Relaxed crystal structures

BaIn2O4 (P21/c), relaxed in HSE06:
{"group": "P2_1/c", "cell": {"a": 10.426, "b": 5.837, "c": 14.473, "beta": 110.29}, "sites": [["Ba", "4e", 0.0777, 0.2442, 0.439], ["Ba", "4e", 0.245, 0.7426, 0.3098], ["In", "4e", 0.082, 0.2428, 0.1865], ["In", "4e", 0.2738, 0.7511, 0.5712], ["In", "4e", 0.3784, 0.247, 0.6944], ["In", "4e", 0.4437, 0.2472, 0.4481], ["O", "4e", 0.0089, 0.019, 0.2686], ["O", "4e", 0.0918, 0.6926, 0.4467], ["O", "4e", 0.1873, 0.0443, 0.6141], ["O", "4e", 0.2163, 0.5087, 0.6558], ["O", "4e", 0.2853, 0.2019, 0.8173], ["O", "4e", 0.3681, 0.5776, 0.9808], ["O", "4e", 0.4182, 0.0508, 0.065], ["O", "4e", 0.4589, 0.5938, 0.1932]]}

CaAl2O4 (Pnma), relaxed in HSEsol:
{"group": "Pnma", "cell": {"a": 8.832, "b": 2.848, "c": 10.233}, "sites": [["Ca", "4c", 0.7578, 0.25, 0.6559], ["Al", "4c", 0.4186, 0.25, 0.1028], ["Al", "4c", 0.438, 0.25, 0.611], ["O", "4c", 0.2037, 0.25, 0.1538], ["O", "4c", 0.1146, 0.25, 0.4803], ["O", "4c", 0.5258, 0.25, 0.7843], ["O", "4c", 0.4224, 0.25, 0.4279]]}

CaAl2O4 (P21/m), relaxed in HSE06:
{"group": "P2_1/m", "cell": {"a": 7.803, "b": 2.897, "c": 6.286, "beta": 95.11}, "sites": [["Ca", "2e", 0.2686, 0.25, 0.3966], ["Al", "2e", 0.5722, 0.25, 0.1753], ["Al", "2e", 0.1335, 0.25, 0.913], ["O", "2e", 0.5004, 0.25, 0.6708], ["O", "2e", 0.8099, 0.25, 0.2818], ["O", "2e", 0.8989, 0.25, 0.8713], ["O", "2e", 0.3625, 0.25, 0.0053]]}

CaAl2O4 (P21/m), relaxed in HSE06:
{"group": "P2_1/m", "cell": {"a": 4.882, "b": 5.63, "c": 5.691, "beta": 105.93}, "sites": [["Ca", "2e", 0.2988, 0.25, 0.5009], ["Al", "2a", 0, 0, 0], ["Al", "2e", 0.51, 0.25, 0.021], ["O", "4f", 0.3972, -0.0025, 0.1928], ["O", "2e", 0.8946, 0.25, 0.1822], ["O", "2e", 0.1209, 0.25, 0.83]]}

SrSc2O4 (Pnma), relaxed in HSE06:
{"group": "Pnma", "cell": {"a": 9.69, "b": 3.181, "c": 11.281}, "sites": [["Sr", "4c", 0.7555, 0.25, 0.6532], ["Sc", "4c", 0.4212, 0.25, 0.1061], ["Sc", "4c", 0.4308, 0.25, 0.6103], ["O", "4c", 0.2071, 0.25, 0.1594], ["O", "4c", 0.1161, 0.25, 0.4794], ["O", "4c", 0.5221, 0.25, 0.7835], ["O", "4c", 0.4255, 0.25, 0.4265]]}

CaB2O4 (P21), relaxed in HSE06:
{"group": "P2_1", "cell": {"a": 7.403, "b": 7.639, "c": 4.44, "beta": 92.16}, "sites": [["Ca", "2a", 0.5041, 0.0066, 0.2495], ["Ca", "2a", 0.0319, 1, 0.1924], ["B", "2a", 0.1911, 0.8324, 0.7141], ["B", "2a", 0.8057, 0.8367, 0.7428], ["B", "2a", 0.6992, 0.6673, 0.2357], ["B", "2a", 0.6832, 0.1687, 0.7933], ["O", "2a", 0.2621, 0.1854, 0.4379], ["O", "2a", 0.7433, 0.3042, 0.5874], ["O", "2a", 0.3111, 0.4891, 0.3171], ["O", "2a", 0.2797, 0.9837, 0.8579], ["O", "2a", 0.1841, 0.2829, 0.9353], ["O", "2a", 0.2174, 0.6788, 0.9099], ["O", "2a", 0.4902, 0.2141, 0.8535], ["O", "2a", 0.994, 0.8841, 0.6748]]}
